Relaxed structures: P63/mmc Co(0001) on P-3m1 MgI2(0001)

3 cells of Co(0001) on 1 of MgI2(0001), with [01-10] along [11-20]; the film is strained by −2.7% and −2.7% in the plane and +3.0% along its normal. The learned potential PET-MAD placed the film on the substrate, for up to three pairs of terminations. DFT then relaxed up to 6 Å on each side of the interface, with the rest of the substrate held and the rest of the film rigid, and the same atoms of each slab alone.

The interface (Co18I6Mg3), relaxed in r2SCAN+rVV10:
27
Lattice="4.1553 0 0 -2.0777 3.5986 0 0 0 43.2" pbc="T T F"
I 2.075 1.196 6.617
Mg 2.073 3.593 8.271
I -0.005 2.395 9.932
I 2.078 1.2 13.452
Mg 0 0 15.118
I 0 2.399 16.783
I 2.061 1.223 20.169
Mg 4.137 0.025 21.82
I -0.018 2.427 23.478
Co -0.001 2.457 26.282
Co -0.001 0.058 26.433
Co 2.076 1.258 26.431
Co 2.763 0.049 28.34
Co 0.686 1.276 28.34
Co -1.368 2.46 28.339
Co -0.002 0.058 30.407
Co 2.076 1.257 30.407
Co -0.001 2.456 30.447
Co 2.77 0.06 32.418
Co 0.693 1.26 32.418
Co -1.385 2.459 32.418
Co 0 0.06 34.48
Co 2.078 1.26 34.48
Co 0 2.459 34.48
Co 2.77 0.06 36.541
Co 0.693 1.26 36.541
Co -1.385 2.459 36.541

The strained slab of P63/mmc Co(0001) alone (Co18), relaxed in r2SCAN+rVV10:
18
Lattice="4.1553 0 0 -2.0777 3.5986 0 0 0 24" pbc="T T F"
Co 0 0.061 6.972
Co 2.078 1.261 6.972
Co 0 2.46 6.972
Co 2.773 0.064 8.935
Co 0.695 1.264 8.935
Co -1.383 2.463 8.935
Co -0.001 0.059 11.026
Co 2.077 1.258 11.026
Co -0.001 2.458 11.026
Co 2.77 0.06 13.031
Co 0.692 1.26 13.031
Co -1.385 2.459 13.031
Co 0 0.06 15.092
Co 2.078 1.26 15.092
Co 0 2.459 15.092
Co 2.77 0.06 17.153
Co 0.692 1.26 17.153
Co -1.385 2.459 17.153
